Relaxed point defects in GeMg18S6Se13 (R-3)

Each is one defect in a periodic cell, named by the atoms that it adds and removes. Nearby atoms may have rearranged, and its site needn't be the most stable one. Unless it was free, the lattice is the bulk crystal's, which may come from another functional.

As in place of one Se atom (AsGe2Mg36S12Se25, charge +1), relaxed in r2SCAN+rVV10:
76
Lattice="-8.3007 -4.7924 6.2194 0 9.5849 6.2194 -8.3007 4.7924 -6.2194" pbc="T T T"
Mg -9.162 2.793 -3.159
Mg -6.208 5.034 -3.212
Mg -9.582 6.54 -3.198
Se -8.313 4.796 -1.57
Se -8.733 8.574 -1.565
Se -11.332 2.51 -1.544
Se -4.916 3.223 -1.518
Mg -3.393 1.456 -0.002
Mg -13.605 2.215 0.001
Mg -4.103 5.223 0.029
Mg -7.452 6.774 0.036
Mg -10.898 8.314 0.018
Mg -7.875 10.662 -0.018
Mg -10.078 0.818 0.088
Mg -7.067 3.053 0.07
Mg -10.457 4.565 0.054
Se -2.991 7.24 1.394
Se -12.334 0.483 1.512
Se -5.633 1.288 1.545
S -15.753 2.036 1.546
S -9.151 2.871 1.541
Se -2.618 3.537 1.494
S -2.194 -0.266 1.568
Se -12.635 4.275 1.579
S -6.131 5.05 1.56
S -9.617 6.576 1.563
Se -13.09 8.102 1.583
Se -6.579 8.777 1.574
Se -10.041 10.354 1.553
S -6.996 12.541 1.593
Se -8.951 -0.658 2.137
Mg -4.303 -0.505 3.12
Mg -11.294 2.491 3.071
Mg -4.812 3.353 3.114
Mg -14.874 3.991 3.056
Ge -8.352 4.83 3.063
Mg -1.702 5.583 3.095
Mg -11.736 6.275 3.102
Mg -5.311 7.003 3.095
Mg -8.749 8.5 3.149
Mg -5.752 10.83 3.075
Mg -11.192 -1.475 3.168
Mg -7.609 1.336 3.2
Mg -12.269 10.1 3.159
As -9.873 0.537 4.301
Se -13.535 2.214 4.634
S -10.488 4.455 4.635
Se -3.916 5.348 4.639
S -0.867 7.547 4.622
Se -4.314 9.051 4.609
S -14.421 9.828 4.633
S -9.629 -3.115 4.674
Se -6.465 -0.765 4.723
Se -3.459 1.54 4.652
S -6.887 3.104 4.737
Se -13.982 6.044 4.654
Se -10.906 8.287 4.736
S -7.452 6.886 4.782
Se -7.892 10.544 4.751
Mg -9.667 6.365 6.045
Mg -9.044 2.863 6.132
Mg -6.425 8.837 6.132
Mg -8.708 -1.089 6.162
Mg -5.636 1.299 6.233
Mg -12.67 4.226 6.162
Mg -6.109 5.111 6.179
Mg -2.979 7.368 6.224
Mg -13.227 8.081 6.212
Ge -0.041 9.586 6.187
Se -7.85 1.043 7.72
Se -11.793 6.236 7.725
Se -8.3 4.887 7.78
Se -5.291 7.115 7.786
Mg -7.003 3.064 9.382
Mg -10.418 4.494 9.351
Mg -7.44 6.817 9.472

As in place of one Se atom (AsGe2Mg36S12Se25, charge +3), loosely relaxed in r2SCAN+rVV10:
76
Lattice="-8.3007 -4.7924 6.2194 0 9.5849 6.2194 -8.3007 4.7924 -6.2194" pbc="T T T"
Mg -6.285 5.233 -3.32
Mg -9.114 2.752 -3.154
Mg -9.619 6.463 -3.169
Se -8.828 8.571 -1.671
Se -8.246 4.782 -1.562
Se -11.343 2.494 -1.523
Mg -2.77 0.864 -0.237
As -4.425 2.725 -0.175
Mg -7.89 10.657 -0.06
Mg -10.035 0.802 0.02
Mg -13.579 2.273 -0.025
Mg -7.533 6.792 0.031
Mg -10.924 8.275 0.016
Mg -10.521 4.562 0.063
Mg -4.107 5.53 0.14
Mg -7.262 3.181 0.231
Se -2.749 3.506 1.449
Se -8.632 -0.917 1.486
Se -5.644 1.388 1.464
S -15.788 2.089 1.475
S -9.65 6.554 1.525
Se -6.614 8.784 1.495
Se -9.987 10.32 1.543
Se -12.286 0.479 1.62
S -9.282 2.772 1.594
Se -12.725 4.296 1.552
S -6.189 5.099 1.62
Se -3.073 7.381 1.561
Se -13.135 8.088 1.554
S -6.931 12.657 1.582
S -2.155 -0.361 1.676
Mg -5.737 10.696 2.943
Mg -10.697 -1.248 2.961
Mg -4.258 -0.548 3.11
Mg -11.393 2.603 3.127
Mg -14.927 4.053 3.059
Mg -11.751 6.293 3.087
Mg -5.335 7 3.108
Mg -8.739 8.485 3.101
Mg -12.215 10.083 3.099
Mg -8.043 1.141 3.177
Mg -4.967 3.342 3.235
Ge -8.37 4.858 3.151
Mg -1.727 5.739 3.18
S -9.501 -2.949 4.482
Se -6.547 -0.684 4.561
Se -3.505 1.514 4.632
Se -13.63 2.235 4.641
Se -3.945 5.292 4.643
Se -4.339 8.996 4.597
Se -10.211 0.707 4.677
S -7.055 3.005 4.669
S -10.558 4.553 4.702
Se -14.006 6.086 4.661
S -7.437 6.836 4.659
S -0.869 7.608 4.663
Se -10.894 8.327 4.667
S -14.399 9.849 4.671
Se -7.707 10.722 4.664
Mg -8.711 -1.038 6.115
Mg -6.156 5.048 6.147
Mg -9.579 6.544 6.138
Mg -6.517 8.775 6.125
Mg -5.73 1.312 6.189
Mg -9.207 2.826 6.151
Mg -12.671 4.322 6.175
Mg -2.989 7.237 6.236
Mg -13.129 8.109 6.208
Ge -16.352 9.537 6.194
Se -7.948 1.011 7.727
Se -8.288 4.819 7.731
Se -11.82 6.373 7.846
Se -5.212 7.074 7.758
Mg -7.018 3.058 9.344
Mg -10.397 4.563 9.286
Mg -7.358 6.79 9.323

As in place of one Se atom (AsGe2Mg36S12Se25, atomic moments summing to 0.5 μB), relaxed in r2SCAN+rVV10:
76
Lattice="-8.3007 -4.7924 6.2194 0 9.5849 6.2194 -8.3007 4.7924 -6.2194" pbc="T T T"
Mg -9.155 2.805 -3.178
Mg -6.122 5.034 -3.179
Mg -9.579 6.516 -3.163
Se -11.382 2.538 -1.565
Se -8.283 4.798 -1.565
Se -4.791 3.284 -1.539
Se -8.714 8.558 -1.547
Mg -10.032 0.795 -0.006
Mg -3.423 1.474 -0.008
Mg -13.616 2.229 -0.008
Mg -6.996 3.058 0.048
Mg -10.456 4.551 0.049
Mg -10.901 8.288 0.021
Mg -7.856 10.668 -0.004
Mg -3.936 5.276 0.086
Mg -7.42 6.776 0.063
Se -8.73 -1.027 1.516
Se -12.227 0.52 1.535
S -9.17 2.792 1.483
S -6.111 5.043 1.548
S -9.614 6.569 1.534
Se -10.027 10.357 1.533
S -2.19 -0.258 1.57
Se -5.676 1.275 1.553
S -15.709 2.017 1.573
Se -2.638 3.482 1.599
Se -12.668 4.286 1.553
Se -3.064 7.324 1.591
Se -13.119 8.074 1.555
Se -6.561 8.811 1.565
S -6.965 12.595 1.574
Mg -7.901 1.118 3.021
Mg -10.862 -1.296 3.133
Mg -4.347 -0.502 3.078
Mg -11.232 2.614 3.069
Mg -4.892 3.299 3.134
Mg -14.856 3.994 3.089
Ge -8.283 4.813 3.111
Mg -1.717 5.577 3.138
Mg -11.725 6.281 3.092
Mg -5.296 7.018 3.109
Mg -8.731 8.506 3.106
Mg -12.267 10.095 3.12
Mg -5.682 10.882 3.081
Se -10.925 8.318 4.644
S -14.411 9.843 4.645
Se -7.857 10.604 4.646
S -9.61 -3.064 4.661
Se -6.651 -0.743 4.673
As -10.028 0.749 4.655
Se -3.496 1.5 4.666
Se -13.465 2.242 4.661
S -6.99 3.024 4.667
S -10.497 4.575 4.671
Se -3.936 5.298 4.659
Se -13.976 6.067 4.668
S -7.416 6.814 4.657
S -0.873 7.55 4.661
Se -4.36 9.071 4.682
Mg -9.204 2.806 6.143
Mg -9.59 6.534 6.143
Mg -5.716 1.298 6.189
Mg -12.625 4.29 6.2
Mg -6.155 5.038 6.15
Mg -2.998 7.358 6.227
Mg -13.171 8.103 6.23
Mg -6.57 8.797 6.189
Mg -8.783 -1.131 6.269
Se -7.872 1.003 7.767
Se -8.302 4.786 7.766
Se -11.778 6.303 7.771
Se -5.249 7.061 7.769
Mg -7.018 3.051 9.389
Mg -10.449 4.533 9.397
Mg -7.446 6.775 9.376
Ge -8.302 4.788 12.42

As in place of one Se atom (AsGe2Mg36S12Se25, charge +2, atomic moments summing to 0.5 μB), relaxed in r2SCAN+rVV10:
76
Lattice="-8.3007 -4.7924 6.2194 0 9.5849 6.2194 -8.3007 4.7924 -6.2194" pbc="T T T"
Mg -6.288 5.109 -3.304
Mg -9.136 2.833 -3.189
Mg -9.612 6.541 -3.178
Se -8.755 8.573 -1.58
Se -7.463 1.345 -1.547
Se -11.294 2.488 -1.518
As -5.444 2.904 -1.528
Se -8.295 4.803 -1.543
Mg -7.884 10.667 -0.076
Mg -13.616 2.215 -0.003
Mg -7.468 6.769 0.028
Mg -10.902 8.288 0.028
Mg -10.131 0.804 0.136
Mg -3.357 1.368 0.098
Mg -10.501 4.526 0.072
Mg -3.977 5.406 0.17
Mg -7.143 3.203 0.448
Se -8.667 -0.946 1.479
S -15.768 2.053 1.537
Se -2.694 3.511 1.5
S -9.638 6.519 1.509
Se -6.584 8.775 1.514
S -7.007 12.635 1.457
S -2.167 -0.282 1.601
Se -12.298 0.443 1.612
Se -5.664 1.278 1.631
S -9.249 2.749 1.625
Se -12.683 4.246 1.576
S -6.094 5.108 1.618
Se -3.044 7.375 1.586
Se -13.097 8.071 1.567
Se -9.963 10.349 1.577
Mg -5.593 10.763 2.734
Mg -10.763 -1.307 2.986
Mg -8.755 8.358 2.975
Mg -4.324 -0.521 3.128
Mg -14.897 3.995 3.069
Mg -1.729 5.591 3.117
Mg -11.724 6.275 3.087
Mg -5.283 7.038 3.142
Mg -12.24 10.094 3.11
Mg -7.877 1.056 3.163
Mg -11.346 2.559 3.154
Mg -4.865 3.308 3.175
Ge -8.328 4.803 3.201
S -9.714 -2.959 4.605
Se -13.949 6.049 4.649
S -0.866 7.57 4.637
Se -10.815 8.378 4.641
S -14.394 9.842 4.636
Se -6.575 -0.785 4.683
Se -10.138 0.698 4.663
Se -3.483 1.497 4.674
Se -13.564 2.16 4.664
S -7.01 3.023 4.693
S -10.483 4.532 4.673
Se -3.921 5.318 4.677
S -7.403 6.894 4.667
Se -4.322 9.111 4.655
Mg -12.623 4.253 6.149
Mg -9.533 6.546 6.121
Mg -8.763 -1.086 6.207
Mg -5.7 1.285 6.213
Mg -9.169 2.794 6.179
Mg -6.122 5.052 6.176
Mg -2.963 7.353 6.232
Mg -13.158 8.115 6.157
Mg -6.466 8.824 6.224
Ge -16.573 9.539 6.181
Se -11.721 6.323 7.678
Se -7.884 1.012 7.752
Se -8.276 4.821 7.764
Se -5.2 7.068 7.775
Mg -7.002 3.045 9.363
Mg -10.407 4.571 9.392
Mg -7.416 6.787 9.377

As in place of one Se atom (AsGe4Mg72S24Se51, charge -1), relaxed in r2SCAN+rVV10:
152
Lattice="0 -9.5849 12.4389 -8.3007 4.7924 12.4389 -8.3007 -4.7924 -12.4389" pbc="T T T"
Ge -8.3 -4.792 -12.414
As -8.301 -4.793 -7.774
Mg -7.05 -6.476 -6.211
Mg -10.384 -5.034 -6.212
Mg -7.468 -2.868 -6.212
S -9.185 -6.839 -4.641
S -6.085 -4.537 -4.638
S -9.632 -3.003 -4.639
Mg -7.873 -8.495 -3.12
Ge -8.301 -4.792 -3.133
Mg -11.722 -3.313 -3.121
Mg -5.309 -2.57 -3.12
Se -10.037 -8.829 -1.556
Se -3.936 -4.277 -1.557
Se -10.929 -1.269 -1.557
S -6.981 -6.565 -1.534
S -10.495 -5.048 -1.535
S -7.426 -2.765 -1.532
Mg -9.159 -6.782 -0.067
Mg -6.149 -4.541 -0.067
Mg -9.595 -3.055 -0.067
Mg -8.729 -10.675 0.009
Mg -5.695 -8.286 -0.023
Mg -12.628 -5.303 -0.023
Mg -2.991 -2.223 0.009
Mg -13.18 -1.48 0.01
Mg -6.579 -0.79 -0.023
S -7.416 -12.331 1.531
S -15.27 -1.79 1.529
S -2.215 -0.256 1.528
Se -10.911 -10.879 1.556
Se -7.859 -8.565 1.551
Se -11.351 -7.066 1.561
Se -4.806 -6.297 1.56
Se -8.301 -4.793 1.554
Se -1.723 -4.009 1.558
Se -11.789 -3.289 1.551
Se -5.254 -2.524 1.55
Se -8.745 -1.015 1.56
Se -12.266 0.513 1.557
Mg -9.552 -12.694 3.102
Mg -6.579 -10.383 3.092
Mg -10.028 -8.801 3.128
Mg -3.423 -8.099 3.102
Mg -13.604 -7.363 3.103
Mg -3.965 -4.284 3.128
Mg -14.003 -3.488 3.092
Mg -0.833 -1.925 3.103
Mg -10.909 -1.292 3.128
Mg -4.32 -0.507 3.092
Mg -14.518 0.241 3.102
Mg -7.876 1.085 3.103
Mg -7.009 -6.534 3.173
Mg -10.453 -5.04 3.173
Mg -7.439 -2.805 3.172
Se -5.21 -12.083 4.658
Se -8.744 -10.555 4.67
Se -12.248 -9.069 4.655
Se -5.679 -8.306 4.674
S -9.178 -6.804 4.652
Se -2.622 -6.072 4.654
Se -12.654 -5.309 4.674
S -6.12 -4.549 4.655
Se -16.159 -3.822 4.659
S -9.604 -3.027 4.654
Se -3.09 -2.295 4.671
Se -13.068 -1.528 4.67
Se -6.571 -0.766 4.672
Se -10.03 0.766 4.656
Se -3.533 1.528 4.659
Mg -10.899 -10.889 6.238
Mg -4.335 -10.094 6.201
Mg -7.874 -8.505 6.213
Mg -11.298 -7.014 6.226
Mg -4.878 -6.278 6.226
Mg -14.875 -5.576 6.201
Ge -8.3 -4.793 6.203
Mg -1.722 -3.995 6.237
Mg -11.729 -3.306 6.212
Mg -5.3 -2.567 6.213
Mg -8.725 -1.086 6.226
Mg -12.281 0.506 6.237
Mg -5.693 1.292 6.201
Se -13.113 -11.088 7.777
Se -6.577 -10.369 7.77
Se -10.044 -8.814 7.766
Se -3.494 -8.08 7.768
Se -13.551 -7.312 7.767
S -6.986 -6.572 7.791
Se -0.442 -5.813 7.777
S -10.498 -5.041 7.789
Se -3.946 -4.291 7.765
Se -13.991 -3.499 7.772
S -7.418 -2.765 7.792
Se -10.911 -1.27 7.764
Se -4.335 -0.513 7.771
Se -7.857 1.015 7.768
Se -11.348 2.523 7.778
Mg -8.731 -10.676 9.334
Mg -5.707 -8.308 9.299
Mg -9.166 -6.78 9.265
Mg -12.641 -5.282 9.299
Mg -6.147 -4.549 9.264
Mg -9.589 -3.049 9.264
Mg -2.99 -2.224 9.334
Mg -13.18 -1.478 9.335
Mg -6.554 -0.789 9.3
Mg -2.151 -9.836 9.395
Mg -12.274 -9.075 9.351
Mg -15.743 -7.597 9.395
Mg -2.605 -6.092 9.351
Mg -10.022 0.79 9.351
Mg -7.007 3.055 9.396
Se -4.365 -10.101 10.885
S -14.408 -9.329 10.863
Se -7.873 -8.572 10.88
S -1.32 -7.813 10.862
Se -11.361 -7.053 10.888
Se -4.813 -6.312 10.887
Se -14.865 -5.549 10.884
Se -8.301 -4.793 10.885
Se -11.788 -3.273 10.88
Se -5.24 -2.533 10.879
Se -8.728 -1.013 10.887
Se -5.673 1.269 10.886
S -9.175 2.764 10.86
Mg -3.421 -8.107 12.432
Mg -13.612 -7.361 12.433
Mg -7.87 1.091 12.433
Mg -10.047 -8.796 12.468
Mg -7.012 -6.536 12.504
Mg -10.455 -5.037 12.504
Mg -3.96 -4.303 12.468
Mg -7.435 -2.805 12.503
Mg -10.894 -1.277 12.468
Se -5.69 -8.315 14.003
S -9.184 -6.82 13.976
Se -12.656 -5.294 14.002
S -6.102 -4.545 13.979
S -9.615 -3.012 13.977
Se -6.557 -0.771 14.002
Mg -11.302 -7.019 15.554
Mg -4.872 -6.279 15.555
Ge -8.301 -4.793 15.565
Mg -8.727 -1.08 15.555
S -6.997 -6.559 17.113
S -10.482 -5.036 17.112
S -7.423 -2.782 17.115
Mg -9.162 -6.781 18.595
Mg -6.148 -4.545 18.594
Mg -9.592 -3.052 18.594
Se -8.301 -4.793 20.211
